Relaxed structures from a DFT study of gaseous [AlF3]2; name: aluminium trifluoride dimer

They can include metastable forms and fragments. An ion may have rearranged or come apart. Learned potentials proposed many of the starting structures.

The neutral form of (AlF3)2 (2 Al and 6 F atoms, singlet), relaxed in ωB97X-D3(BJ):
8
pbc="F F F"
Al 1.342 0.211 0.161
F 1.852 0.92 1.543
F 0.105 -1.054 0.508
F 2.335 -0.267 -1.045
Al -1.342 -0.21 -0.161
F -2.341 0.264 1.042
F -0.106 1.057 -0.504
F -1.845 -0.921 -1.544

The cation of (AlF3)2 (2 Al and 6 F atoms, charge +1, doublet), relaxed in ωB97X-D3(BJ):
8
pbc="F F F"
Al 1.285 -0.018 -0.316
F 1.086 0.622 1.326
F 0.043 -1.295 -0.099
F 2.716 -0.177 -1.019
Al -1.316 -0.125 -0.036
F -0.83 0.546 1.532
F -0.139 0.861 -0.964
F -2.844 -0.413 -0.423

The anion of (AlF3)2 (2 Al and 6 F atoms, charge -1, doublet), relaxed in ωB97X-D3(BJ):
8
pbc="F F F"
Al 1.495 -0.032 0.269
F 1.608 0.649 1.793
F 1.846 -1.667 0.249
F 2.31 0.832 -0.908
Al -2.004 -0.239 0.035
F -2.631 1.319 0.183
F -0.22 0.088 -0.177
F -2.402 -0.949 -1.443
